Relaxed structures from a DFT study of these cases:
- (diisopropylamino)silane adsorbed on methylated amorphous SiO2 (a model of SiOCH), with 2.8 Si-CH3 and 1.4 OH per nm²
- the reaction O-H* + SiH3(NiPr2) → O-SiH3* + HNiPr2 (SiH3(NiPr2) = (diisopropylamino)silane) on methylated amorphous SiO2 (a model of SiOCH), with 2.8 Si-CH3 and 1.4 OH per nm²
- the reaction O-H* + SiH3(NiPr2) → O-SiH2(NiPr2)* + H2 (SiH3(NiPr2) = (diisopropylamino)silane) on methylated amorphous SiO2 (a model of SiOCH), with 2.8 Si-CH3 and 1.4 OH per nm²

They can include metastable forms and reference structures, such as a clean host or a free molecule. Learned potentials proposed many of the starting structures, and made any amorphous part.

A slab (C10H37NO56Si30), relaxed in r2SCAN+rVV10 with the first 34 atoms held:
134
Lattice="12.0481 0 0 -0.1842 12.0409 0 0 0 32.5" pbc="T T F"
H 6.495 8.504 6
H 1.397 2.37 6.221
H 5.891 4.253 6.189
H 11.44 11.547 6.236
O 0.269 11.59 6.618
O 0.771 2.226 6.933
O 8.161 3.645 7.092
H 10.634 4.226 7.212
Si 6.606 3.958 7.436
Si 6.571 8.685 7.449
Si 0.771 0.764 7.654
O 7.192 10.182 7.744
H 2.94 4.14 7.884
Si 9.444 3.98 8.027
O 5.941 2.668 8.148
O 7.549 7.546 8.092
O 5.076 8.57 8.086
O 2.237 0.405 8.21
O 6.488 5.182 8.481
O 9.145 0.083 8.704
O 11.695 0.874 8.784
O 9.067 5.368 8.81
O 3.884 10.753 8.875
O 9.703 2.679 8.951
Si 7.654 6.183 8.968
Si 7.948 10.878 9
Si 3.326 0.06 9.346
Si 10.2 1.178 9.301
Si 4.285 9.267 9.312
O 8.806 9.659 9.647
O 2.968 8.441 9.835
O 6.863 11.426 10.101
O 5.329 9.28 10.562
O 2.308 11.819 10.685
Si 3.011 4.299 9.328
O 3.017 5.894 9.458
O 4.475 1.163 9.664
Si 5.365 2.517 9.668
O 4.375 3.742 9.991
O 1.792 3.607 10.147
O 7.31 6.465 10.516
Si 2.852 7.02 10.574
O 6.54 2.648 10.797
O 10.324 1.087 10.905
Si 9.193 9.494 11.221
O 1.407 6.783 11.276
O 10.658 10.06 11.517
O 11.729 3.247 11.555
O 4.137 7.027 11.577
Si 1.299 3.311 11.664
O 9.021 7.977 11.721
Si 7.08 11.477 11.715
Si 10.468 2.319 11.947
O 9.045 3.152 11.89
Si 4.976 8.392 11.913
O 7.922 0.859 12.037
Si 7.572 2.423 12.03
Si 7.682 7.092 11.951
Si 2.002 0.293 12.128
O 8.155 10.354 12.103
O 1.983 1.928 12.2
O 0.31 11.847 12.34
O 6.413 7.959 12.517
O 1.688 4.57 12.643
Si 1.152 6.116 12.739
O 5.85 11.293 12.749
Si 11.427 10.63 12.818
O 3.994 9.238 12.872
O 8.011 5.961 13.029
O 2.729 11.593 13.247
O 11.69 6.124 13.337
O 0.272 9.37 13.299
O 10.767 1.81 13.438
O 7.034 2.773 13.52
H 9.212 3.882 13.727
O 1.924 7.167 13.726
Si 3.355 10.265 13.949
O 10.444 11.265 13.956
Si 1.13 8.471 14.34
Si 5.939 11.282 14.416
Si 10.282 0.726 14.55
O 9.163 4.265 14.614
Si 8.501 5.759 14.57
O 8.699 0.98 14.734
H 7.011 9.148 14.746
H 8.247 10.399 14.719
O 6.157 0.767 14.936
Si 7.344 1.875 14.888
H 1.133 2.05 14.936
Si 11.301 6.466 14.921
O 2.277 9.473 14.874
H 2.654 2.94 14.989
O 9.711 6.79 14.96
O 4.508 10.731 14.955
H 2.68 1.189 15.086
C 7.244 10.166 15.064
C 2.124 2.075 15.394
H 6.219 5.48 15.412
O 0.062 7.835 15.375
H 11.438 4.143 15.743
C 7.098 6.047 15.721
H 6.836 7.107 15.705
O 10.925 0.994 15.983
H 0.905 5.042 15.975
C 11.862 5.106 16.026
H 7.23 10.196 16.156
H 0.147 10.811 16.212
H 11.846 0.942 16.344
C 7.278 2.768 16.489
H 6.414 3.429 16.553
H 8.182 3.337 16.688
H 7.345 5.782 16.749
H 2.374 11.735 16.671
C 2.036 2.17 16.91
H 1.482 3.086 17.148
H 3.909 3.203 17.121
H 11.594 5.313 17.064
H 4.065 1.455 17.246
C 0.588 10.689 17.201
H 7.166 2.006 17.263
H 1.03 9.694 17.258
N 1.212 1.065 17.482
C 3.431 2.304 17.516
C 1.644 11.75 17.486
H 11.827 10.739 17.932
H 11.5 2.723 18.447
H 3.396 2.39 18.603
H 2.888 10.453 18.684
C 2.377 11.412 18.786
Si 0.29 1.58 18.875
H 3.3 0.124 19.053
H 11.487 0.469 19.355
H 1.668 11.318 19.615
H 1.14 2.038 20.011

A slab (C10H37NO56Si30), relaxed in r2SCAN+rVV10 with the first 34 atoms held:
134
Lattice="12.0481 0 0 -0.1842 12.0409 0 0 0 32.5" pbc="T T F"
H 6.495 8.504 6
H 1.397 2.37 6.221
H 5.891 4.253 6.189
H 11.44 11.547 6.236
O 0.269 11.59 6.618
O 0.771 2.226 6.933
O 8.161 3.645 7.092
H 10.634 4.226 7.212
Si 6.606 3.958 7.436
Si 6.571 8.685 7.449
Si 0.771 0.764 7.654
O 7.192 10.182 7.744
H 2.94 4.14 7.884
Si 9.444 3.98 8.027
O 5.941 2.668 8.148
O 7.549 7.546 8.092
O 5.076 8.57 8.086
O 2.237 0.405 8.21
O 6.488 5.182 8.481
O 9.145 0.083 8.704
O 11.695 0.874 8.784
O 9.067 5.368 8.81
O 3.884 10.753 8.875
O 9.703 2.679 8.951
Si 7.654 6.183 8.968
Si 7.948 10.878 9
Si 3.326 0.06 9.346
Si 10.2 1.178 9.301
Si 4.285 9.267 9.312
O 8.806 9.659 9.647
O 2.968 8.441 9.835
O 6.863 11.426 10.101
O 5.329 9.28 10.562
O 2.308 11.819 10.685
Si 3.01 4.299 9.328
O 3.016 5.894 9.46
O 4.475 1.163 9.664
Si 5.365 2.517 9.668
O 4.375 3.742 9.991
O 1.791 3.606 10.146
O 7.31 6.466 10.515
Si 2.85 7.021 10.574
O 6.54 2.648 10.797
O 10.324 1.088 10.905
Si 9.192 9.494 11.221
O 1.406 6.784 11.277
O 10.657 10.061 11.519
O 11.729 3.248 11.555
O 4.136 7.027 11.578
Si 1.299 3.311 11.663
O 9.021 7.976 11.721
Si 7.08 11.477 11.716
Si 10.469 2.32 11.947
O 9.045 3.152 11.891
Si 4.976 8.392 11.913
O 7.922 0.859 12.036
Si 7.572 2.423 12.031
Si 7.682 7.092 11.95
Si 2.002 0.292 12.128
O 8.153 10.353 12.103
O 1.982 1.927 12.199
O 0.31 11.846 12.34
O 6.413 7.959 12.517
O 1.689 4.571 12.641
Si 1.152 6.116 12.74
O 5.85 11.296 12.75
Si 11.426 10.63 12.82
O 3.994 9.239 12.871
O 8.011 5.96 13.027
O 2.729 11.594 13.247
O 11.691 6.121 13.34
O 0.269 9.369 13.301
O 10.769 1.81 13.438
O 7.033 2.772 13.52
H 9.215 3.884 13.724
O 1.924 7.167 13.726
Si 3.355 10.265 13.949
O 10.445 11.266 13.959
Si 1.129 8.471 14.341
Si 5.94 11.282 14.417
Si 10.283 0.728 14.552
O 9.164 4.265 14.612
Si 8.5 5.759 14.569
O 8.699 0.98 14.732
H 7.02 9.15 14.732
H 8.25 10.407 14.733
O 6.158 0.767 14.939
Si 7.344 1.875 14.888
H 1.077 2.117 14.939
Si 11.3 6.464 14.923
O 2.276 9.474 14.874
H 2.6 1.206 15.035
H 2.627 2.959 14.965
O 9.71 6.791 14.959
O 4.508 10.73 14.955
C 7.245 10.165 15.064
C 2.08 2.105 15.37
H 6.222 5.468 15.413
O 0.062 7.833 15.376
C 7.096 6.045 15.717
H 6.825 7.103 15.691
H 11.427 4.144 15.751
O 10.924 0.998 15.985
H 0.896 5.037 15.987
C 11.854 5.106 16.033
H 7.217 10.182 16.157
H 0.109 10.811 16.212
H 11.845 0.949 16.35
C 7.282 2.768 16.489
H 6.416 3.426 16.558
H 2.348 11.734 16.606
H 8.185 3.339 16.684
H 7.345 5.792 16.747
C 2.036 2.174 16.89
H 3.92 3.191 17.064
H 11.582 5.317 17.07
H 4.07 1.44 17.151
H 1.497 3.091 17.16
H 1.015 9.694 17.237
C 0.577 10.691 17.19
H 7.177 2.004 17.263
C 1.646 11.747 17.445
N 1.218 1.065 17.465
C 3.45 2.287 17.457
H 11.836 10.746 17.943
H 3.449 2.354 18.545
H 11.519 2.708 18.48
H 2.92 10.437 18.594
C 2.418 11.399 18.718
Si 0.333 1.574 18.884
H 3.355 0.104 18.964
H 11.556 0.456 19.394
H 1.737 11.305 19.57
H 1.215 2.042 19.99

A slab (C10H37NO56Si30), relaxed in r2SCAN+rVV10 with the first 34 atoms held:
134
Lattice="12.0481 0 0 -0.1842 12.0409 0 0 0 32.5" pbc="T T F"
H 6.495 8.504 6
H 1.397 2.37 6.221
H 5.891 4.253 6.189
H 11.44 11.547 6.236
O 0.269 11.59 6.618
O 0.771 2.226 6.933
O 8.161 3.645 7.092
H 10.634 4.226 7.212
Si 6.606 3.958 7.436
Si 6.571 8.685 7.449
Si 0.771 0.764 7.654
O 7.192 10.182 7.744
H 2.94 4.14 7.884
Si 9.444 3.98 8.027
O 5.941 2.668 8.148
O 7.549 7.546 8.092
O 5.076 8.57 8.086
O 2.237 0.405 8.21
O 6.488 5.182 8.481
O 9.145 0.083 8.704
O 11.695 0.874 8.784
O 9.067 5.368 8.81
O 3.884 10.753 8.875
O 9.703 2.679 8.951
Si 7.654 6.183 8.968
Si 7.948 10.878 9
Si 3.326 0.06 9.346
Si 10.2 1.178 9.301
Si 4.285 9.267 9.312
O 8.806 9.659 9.647
O 2.968 8.441 9.835
O 6.863 11.426 10.101
O 5.329 9.28 10.562
O 2.308 11.819 10.685
Si 3.015 4.301 9.33
O 3.016 5.895 9.466
O 4.474 1.163 9.662
Si 5.366 2.515 9.671
O 4.381 3.744 9.99
O 1.796 3.609 10.148
O 7.308 6.463 10.516
Si 2.852 7.023 10.58
O 6.533 2.629 10.814
O 10.328 1.09 10.903
Si 9.2 9.483 11.214
O 1.411 6.791 11.291
O 11.725 3.266 11.543
O 10.676 10.035 11.484
O 4.137 7.032 11.583
Si 1.296 3.318 11.663
O 9.021 7.969 11.719
Si 7.093 11.471 11.714
Si 10.466 2.336 11.928
O 9.04 3.159 11.87
Si 4.972 8.399 11.918
Si 7.58 2.412 12.037
Si 7.678 7.09 11.952
Si 2.003 0.296 12.129
O 7.943 0.849 12.051
O 8.171 10.35 12.098
O 1.967 1.93 12.198
O 0.313 11.836 12.338
O 6.412 7.964 12.517
O 1.687 4.573 12.646
O 5.865 11.287 12.748
Si 1.158 6.121 12.754
Si 11.438 10.604 12.788
O 3.987 9.246 12.874
O 8.003 5.962 13.035
O 2.738 11.61 13.247
O 0.281 9.351 13.28
O 10.759 1.82 13.417
O 11.697 6.131 13.353
O 7.077 2.746 13.544
H 9.219 3.894 13.741
O 1.933 7.168 13.744
O 10.415 11.229 13.901
Si 3.354 10.281 13.953
Si 1.136 8.477 14.347
Si 5.96 11.257 14.414
Si 10.33 0.698 14.497
O 9.164 4.277 14.627
Si 8.499 5.771 14.577
H 7.039 9.116 14.695
H 8.265 10.376 14.729
O 8.772 0.977 14.817
H 2.324 2.848 14.811
Si 7.393 1.856 14.914
Si 11.299 6.481 14.935
O 2.264 9.501 14.879
O 4.523 10.73 14.948
O 6.222 0.734 14.954
O 9.708 6.807 14.956
C 7.257 10.124 15.049
H 1.761 1.236 15.269
H 3.493 1.621 15.291
H 6.219 5.481 15.427
O 0.057 7.857 15.38
C 2.493 2.013 15.495
H 11.474 4.155 15.725
C 7.096 6.056 15.729
H 6.826 7.113 15.708
O 11.253 0.96 15.794
H 0.889 5.097 16.071
C 11.845 5.126 16.051
H 7.221 10.12 16.142
H 11.41 0.285 16.461
C 7.298 2.767 16.502
H 6.465 3.467 16.52
H 3.209 4.425 16.541
H 8.216 3.305 16.726
H 7.348 5.799 16.758
C 2.343 2.479 16.94
H 1.331 2.882 17.046
H 4.296 0.915 17.101
H 11.506 5.301 17.074
H 2.751 10.877 17.098
H 4.356 3.249 17.178
H 7.123 2.026 17.286
C 3.326 3.605 17.255
N 2.438 1.378 17.912
H 4.285 10.664 17.941
C 3.719 0.654 17.994
C 3.325 11.184 17.971
H 0.078 11.784 18.016
H 3.171 3.993 18.263
Si 1.03 0.839 18.713
H 0.095 1.983 18.835
H 2.8 10.849 18.871
C 4.524 1.066 19.227
H 4.709 2.14 19.239
H 5.486 0.548 19.252
H 1.343 0.283 20.053
H 3.98 0.807 20.138

A slab (C10H37NO56Si30), relaxed in r2SCAN+rVV10 with the first 34 atoms held:
134
Lattice="12.0481 0 0 -0.1842 12.0409 0 0 0 32.5" pbc="T T F"
H 6.495 8.504 6
H 1.397 2.37 6.221
H 5.891 4.253 6.189
H 11.44 11.547 6.236
O 0.269 11.59 6.618
O 0.771 2.226 6.933
O 8.161 3.645 7.092
H 10.634 4.226 7.212
Si 6.606 3.958 7.436
Si 6.571 8.685 7.449
Si 0.771 0.764 7.654
O 7.192 10.182 7.744
H 2.94 4.14 7.884
Si 9.444 3.98 8.027
O 5.941 2.668 8.148
O 7.549 7.546 8.092
O 5.076 8.57 8.086
O 2.237 0.405 8.21
O 6.488 5.182 8.481
O 9.145 0.083 8.704
O 11.695 0.874 8.784
O 9.067 5.368 8.81
O 3.884 10.753 8.875
O 9.703 2.679 8.951
Si 7.654 6.183 8.968
Si 7.948 10.878 9
Si 3.326 0.06 9.346
Si 10.2 1.178 9.301
Si 4.285 9.267 9.312
O 8.806 9.659 9.647
O 2.968 8.441 9.835
O 6.863 11.426 10.101
O 5.329 9.28 10.562
O 2.308 11.819 10.685
Si 3.013 4.298 9.332
O 3.016 5.893 9.474
O 4.476 1.162 9.663
Si 5.368 2.514 9.672
O 4.379 3.741 9.992
O 1.793 3.605 10.15
O 7.303 6.466 10.515
Si 2.851 7.025 10.583
O 6.535 2.633 10.817
O 10.327 1.084 10.903
Si 9.205 9.476 11.209
O 1.409 6.797 11.293
O 10.694 10.005 11.451
O 11.726 3.253 11.559
O 4.133 7.039 11.591
Si 1.297 3.316 11.667
O 9.018 7.965 11.721
Si 7.098 11.469 11.716
Si 10.47 2.318 11.94
O 9.048 3.152 11.882
Si 4.971 8.405 11.921
Si 7.582 2.413 12.041
Si 7.672 7.092 11.95
Si 2.002 0.297 12.129
O 7.942 0.85 12.05
O 8.183 10.353 12.094
O 1.971 1.93 12.206
O 0.311 11.834 12.316
O 6.411 7.969 12.518
O 1.684 4.577 12.642
Si 1.155 6.124 12.753
Si 11.45 10.586 12.752
O 5.875 11.289 12.76
O 3.993 9.259 12.878
O 7.989 5.958 13.03
O 0.313 9.348 13.246
O 11.692 6.137 13.347
O 2.731 11.617 13.257
O 10.761 1.784 13.425
O 7.083 2.749 13.55
H 9.224 3.903 13.714
O 1.933 7.16 13.752
O 10.398 11.193 13.838
Si 3.354 10.288 13.959
Si 1.142 8.481 14.337
Si 5.96 11.268 14.427
Si 10.314 0.633 14.478
O 9.195 4.288 14.601
Si 8.502 5.77 14.566
H 6.994 9.115 14.749
H 8.253 10.341 14.715
O 8.768 0.953 14.804
H 2.553 3.219 14.828
Si 7.405 1.853 14.915
Si 11.289 6.505 14.922
O 9.697 6.823 14.942
O 2.273 9.493 14.879
O 6.219 0.747 14.968
O 4.516 10.748 14.958
H 2.854 1.515 15.132
C 7.248 10.128 15.068
H 1.213 2.154 15.288
H 6.234 5.447 15.437
O 0.046 7.879 15.363
C 2.267 2.376 15.46
H 11.455 4.192 15.743
C 7.107 6.032 15.731
H 6.824 7.087 15.717
O 11.232 0.656 15.8
H 0.884 5.126 16.043
C 11.84 5.163 16.052
H 7.242 10.155 16.16
H 11.115 1.294 16.512
C 7.417 2.756 16.512
H 4.314 3.838 16.495
H 6.62 3.49 16.596
H 8.371 3.25 16.681
H 7.374 5.776 16.757
H 0.833 11.406 16.791
H 3.296 0.325 16.858
H 4.63 2.148 16.88
C 2.537 2.697 16.929
C 4.014 3.01 17.142
H 11.527 5.358 17.08
H 1.972 3.602 17.181
H 7.261 2.011 17.297
H 1.989 10.289 17.534
C 1.486 11.249 17.65
C 2.693 0.332 17.772
N 2.052 1.657 17.847
H 11.414 1.957 18.16
H 4.217 3.285 18.178
H 0.863 11.19 18.548
Si 0.714 2.029 18.835
H 3.959 11.173 18.848
C 3.63 0.091 18.954
H 4.379 0.879 19.031
H 0.818 3.439 19.294
H 3.064 0.069 19.889
H 0.629 1.112 19.996

A slab (C10H37NO56Si30), relaxed in r2SCAN+rVV10 with the first 34 atoms held:
134
Lattice="12.0481 0 0 -0.1842 12.0409 0 0 0 32.5" pbc="T T F"
H 6.495 8.504 6
H 1.397 2.37 6.221
H 5.891 4.253 6.189
H 11.44 11.547 6.236
O 0.269 11.59 6.618
O 0.771 2.226 6.933
O 8.161 3.645 7.092
H 10.634 4.226 7.212
Si 6.606 3.958 7.436
Si 6.571 8.685 7.449
Si 0.771 0.764 7.654
O 7.192 10.182 7.744
H 2.94 4.14 7.884
Si 9.444 3.98 8.027
O 5.941 2.668 8.148
O 7.549 7.546 8.092
O 5.076 8.57 8.086
O 2.237 0.405 8.21
O 6.488 5.182 8.481
O 9.145 0.083 8.704
O 11.695 0.874 8.784
O 9.067 5.368 8.81
O 3.884 10.753 8.875
O 9.703 2.679 8.951
Si 7.654 6.183 8.968
Si 7.948 10.878 9
Si 3.326 0.06 9.346
Si 10.2 1.178 9.301
Si 4.285 9.267 9.312
O 8.806 9.659 9.647
O 2.968 8.441 9.835
O 6.863 11.426 10.101
O 5.329 9.28 10.562
O 2.308 11.819 10.685
Si 3.015 4.297 9.328
O 3.013 5.892 9.464
O 4.472 1.164 9.661
Si 5.365 2.515 9.669
O 4.383 3.747 9.989
O 1.803 3.592 10.142
O 7.309 6.46 10.518
Si 2.848 7.022 10.575
O 6.529 2.628 10.813
O 10.322 1.088 10.902
Si 9.195 9.488 11.218
O 1.401 6.785 11.275
O 11.725 3.264 11.525
O 10.663 10.044 11.513
O 4.131 7.031 11.581
Si 1.296 3.308 11.656
O 9.018 7.972 11.719
Si 7.086 11.474 11.715
O 9.033 3.167 11.849
Si 10.459 2.344 11.914
Si 4.968 8.398 11.917
Si 7.578 2.415 12.034
Si 7.676 7.092 11.952
Si 2.001 0.291 12.132
O 7.935 0.85 12.055
O 8.159 10.349 12.1
O 1.964 1.925 12.209
O 0.311 11.832 12.334
O 6.407 7.959 12.516
O 1.69 4.568 12.63
Si 1.157 6.111 12.737
O 5.853 11.286 12.744
Si 11.428 10.619 12.815
O 3.984 9.246 12.874
O 8.01 5.97 13.042
O 11.699 6.111 13.348
O 0.264 9.359 13.311
O 2.728 11.603 13.258
O 10.74 1.841 13.403
O 7.082 2.757 13.54
O 1.933 7.162 13.721
H 9.217 3.882 13.751
O 10.433 11.265 13.939
Si 3.352 10.276 13.959
Si 1.139 8.462 14.339
Si 5.953 11.26 14.409
Si 10.343 0.745 14.524
O 9.169 4.278 14.631
Si 8.508 5.772 14.58
H 7.042 9.122 14.685
H 8.262 10.39 14.713
O 8.77 0.991 14.825
O 6.218 0.738 14.94
Si 7.388 1.86 14.909
Si 11.314 6.446 14.931
O 2.274 9.472 14.883
O 9.727 6.796 14.969
C 7.257 10.132 15.038
O 4.521 10.724 14.954
H 6.226 5.514 15.434
O 0.081 7.817 15.383
C 7.115 6.067 15.741
H 6.866 7.13 15.738
O 11.243 1.082 15.797
H 11.445 4.125 15.759
H 1.944 0.007 15.992
H 0.895 5.026 16.051
C 11.852 5.091 16.053
H 7.227 10.129 16.131
C 7.264 2.77 16.498
H 6.383 3.411 16.531
H 0.183 10.185 16.504
H 11.491 0.499 16.566
H 8.148 3.365 16.711
H 9.797 10.866 16.731
H 7.366 5.787 16.764
H 10.109 9.132 16.756
H 11.539 5.3 17.079
H 7.15 2.016 17.281
C 10.265 10.064 17.302
Si 1.802 0.225 17.446
C 11.762 10.299 17.487
H 1.881 1.67 17.766
N 0.019 11.7 17.889
H 0.126 8.252 18.017
H 2.727 11.567 18.151
H 10.184 1.398 18.289
H 9.744 9.98 18.259
C 0.312 9.249 18.419
H 1.391 9.375 18.525
H 11.688 2.211 18.717
C 10.977 1.445 19.036
C 11.67 0.094 19.188
H -0.143 9.304 19.41
H 10.724 11.396 19.447
H 10.544 1.759 19.988
H 1.391 0.904 20.16
C 0.641 0.126 20.326
H 0.973 11.213 20.429
H 0.144 0.352 21.272

A slab (C10H37NO56Si30), relaxed in r2SCAN+rVV10 with the first 34 atoms held:
134
Lattice="12.0481 0 0 -0.1842 12.0409 0 0 0 32.5" pbc="T T F"
H 6.495 8.504 6
H 1.397 2.37 6.221
H 5.891 4.253 6.189
H 11.44 11.547 6.236
O 0.269 11.59 6.618
O 0.771 2.226 6.933
O 8.161 3.645 7.092
H 10.634 4.226 7.212
Si 6.606 3.958 7.436
Si 6.571 8.685 7.449
Si 0.771 0.764 7.654
O 7.192 10.182 7.744
H 2.94 4.14 7.884
Si 9.444 3.98 8.027
O 5.941 2.668 8.148
O 7.549 7.546 8.092
O 5.076 8.57 8.086
O 2.237 0.405 8.21
O 6.488 5.182 8.481
O 9.145 0.083 8.704
O 11.695 0.874 8.784
O 9.067 5.368 8.81
O 3.884 10.753 8.875
O 9.703 2.679 8.951
Si 7.654 6.183 8.968
Si 7.948 10.878 9
Si 3.326 0.06 9.346
Si 10.2 1.178 9.301
Si 4.285 9.267 9.312
O 8.806 9.659 9.647
O 2.968 8.441 9.835
O 6.863 11.426 10.101
O 5.329 9.28 10.562
O 2.308 11.819 10.685
Si 3.013 4.3 9.332
O 3.013 5.894 9.472
O 4.474 1.163 9.665
Si 5.367 2.516 9.671
O 4.38 3.743 9.991
O 1.797 3.606 10.155
O 7.304 6.469 10.514
Si 2.851 7.025 10.584
O 6.537 2.639 10.811
O 10.324 1.082 10.903
Si 9.203 9.481 11.211
O 1.412 6.796 11.298
O 10.685 10.022 11.467
O 11.726 3.252 11.553
O 4.136 7.036 11.588
Si 1.296 3.319 11.671
O 9.017 7.969 11.721
Si 7.093 11.467 11.715
Si 10.471 2.316 11.94
O 9.048 3.146 11.887
Si 4.97 8.405 11.921
Si 7.576 2.416 12.041
Si 7.672 7.093 11.951
Si 2.004 0.297 12.127
O 7.926 0.851 12.052
O 8.185 10.359 12.097
O 1.969 1.93 12.211
O 0.314 11.835 12.324
O 6.41 7.971 12.519
O 1.678 4.575 12.652
Si 1.155 6.125 12.76
Si 11.447 10.594 12.768
O 5.868 11.265 12.75
O 3.978 9.254 12.872
O 7.994 5.958 13.027
O 0.309 9.351 13.249
O 2.732 11.623 13.261
O 10.779 1.782 13.422
O 11.691 6.144 13.351
O 7.067 2.761 13.542
H 9.233 3.898 13.704
O 1.933 7.165 13.758
O 10.431 11.212 13.887
Si 3.353 10.285 13.958
Si 1.137 8.482 14.342
H 3.576 2.016 14.375
Si 5.965 11.25 14.418
Si 10.305 0.665 14.499
O 9.211 4.285 14.59
Si 8.503 5.76 14.565
H 8.264 10.353 14.728
O 8.755 0.974 14.781
H 7.026 9.105 14.75
O 6.22 0.733 14.936
Si 7.385 1.86 14.907
Si 11.285 6.506 14.927
O 9.692 6.819 14.948
O 2.26 9.509 14.883
O 4.521 10.734 14.953
H 2.786 3.399 15.126
C 7.258 10.123 15.068
C 3.611 2.688 15.233
H 4.548 3.244 15.183
H 6.263 5.339 15.434
O 0.038 7.886 15.366
H 2.043 0.531 15.676
C 7.093 5.987 15.717
H 6.743 7.021 15.665
H 11.47 4.194 15.773
O 11.062 0.845 15.912
H 11.961 0.527 16.018
H 0.9 5.148 16.029
C 11.855 5.173 16.057
H 7.239 10.154 16.16
H 4.308 1.134 16.498
C 3.51 1.88 16.523
C 7.333 2.746 16.508
H 4.033 5.14 16.528
C 2.175 1.131 16.584
H 8.165 3.431 16.637
H 1.347 1.842 16.656
H 6.391 3.272 16.67
H 7.358 5.778 16.754
H 11.562 5.381 17.089
H 2.065 3.785 17.176
H 7.405 1.971 17.277
H 2.139 0.466 17.449
C 3.652 5.167 17.549
N 3.737 2.692 17.728
H 3.008 6.045 17.65
C 2.891 3.886 17.886
H 4.502 5.291 18.225
H 5.501 0.974 18.477
Si 4.633 2.036 19.04
C 2.267 3.977 19.275
H 1.605 4.843 19.335
H 1.689 3.081 19.508
H 5.472 3.084 19.684
H 3.031 4.101 20.048
H 3.824 1.42 20.131

A slab (C4H20O56Si29), relaxed in r2SCAN+rVV10 with the first 34 atoms held:
109
Lattice="12.0481 0 0 -0.1842 12.0409 0 0 0 32.5" pbc="T T F"
H 6.495 8.504 6
H 1.397 2.37 6.221
H 5.891 4.253 6.189
H 11.44 11.547 6.236
O 0.269 11.59 6.618
O 0.771 2.226 6.933
O 8.161 3.645 7.092
H 10.634 4.226 7.212
Si 6.606 3.958 7.436
Si 6.571 8.685 7.449
Si 0.771 0.764 7.654
O 7.192 10.182 7.744
H 2.94 4.14 7.884
Si 9.444 3.98 8.027
O 5.941 2.668 8.148
O 7.549 7.546 8.092
O 5.076 8.57 8.086
O 2.237 0.405 8.21
O 6.488 5.182 8.481
O 9.145 0.083 8.704
O 11.695 0.874 8.784
O 9.067 5.368 8.81
O 3.884 10.753 8.875
O 9.703 2.679 8.951
Si 7.654 6.183 8.968
Si 7.948 10.878 9
Si 3.326 0.06 9.346
Si 10.2 1.178 9.301
Si 4.285 9.267 9.312
O 8.806 9.659 9.647
O 2.968 8.441 9.835
O 6.863 11.426 10.101
O 5.329 9.28 10.562
O 2.308 11.819 10.685
Si 3.014 4.297 9.332
O 3.009 5.892 9.471
O 4.473 1.163 9.663
Si 5.368 2.514 9.671
O 4.384 3.744 9.99
O 1.802 3.596 10.152
O 7.306 6.465 10.516
Si 2.849 7.024 10.582
O 6.538 2.627 10.81
O 10.325 1.085 10.903
Si 9.203 9.48 11.211
O 1.408 6.794 11.294
O 11.728 3.256 11.548
O 10.683 10.026 11.469
O 4.136 7.033 11.583
Si 1.299 3.316 11.669
O 9.018 7.969 11.72
Si 7.093 11.466 11.715
Si 10.469 2.326 11.932
O 9.044 3.151 11.874
Si 4.967 8.403 11.919
Si 7.579 2.412 12.039
Si 7.673 7.093 11.952
Si 2.008 0.296 12.131
O 7.932 0.846 12.064
O 8.182 10.355 12.096
O 1.967 1.929 12.218
O 0.318 11.831 12.332
O 6.408 7.968 12.517
O 1.689 4.575 12.644
O 5.865 11.26 12.744
Si 1.161 6.122 12.758
Si 11.44 10.598 12.773
O 3.971 9.25 12.867
O 7.999 5.965 13.035
O 0.282 9.348 13.272
O 2.736 11.623 13.264
O 10.765 1.801 13.418
O 11.702 6.128 13.362
O 7.074 2.759 13.54
H 9.214 3.894 13.742
O 1.937 7.171 13.746
O 10.416 11.226 13.884
Si 3.354 10.283 13.957
Si 1.137 8.478 14.344
Si 5.966 11.245 14.41
Si 10.318 0.683 14.502
O 9.167 4.283 14.626
Si 8.501 5.775 14.576
H 7.056 9.111 14.708
H 8.276 10.375 14.729
O 8.781 1.017 14.843
O 6.23 0.727 14.925
Si 7.38 1.867 14.911
Si 11.3 6.485 14.941
O 2.255 9.513 14.881
O 4.53 10.716 14.949
O 9.709 6.813 14.952
C 7.269 10.124 15.052
H 6.232 5.468 15.442
O 0.058 7.863 15.38
C 7.103 6.058 15.731
H 6.819 7.112 15.7
H 11.424 4.176 15.783
O 11.161 0.848 15.873
H 11.945 0.31 15.998
H 0.875 5.075 16.083
C 11.832 5.142 16.077
H 7.236 10.13 16.145
C 7.23 2.775 16.495
H 6.316 3.368 16.53
H 8.082 3.415 16.701
H 7.363 5.818 16.762
H 11.513 5.357 17.099
H 7.161 2.021 17.283
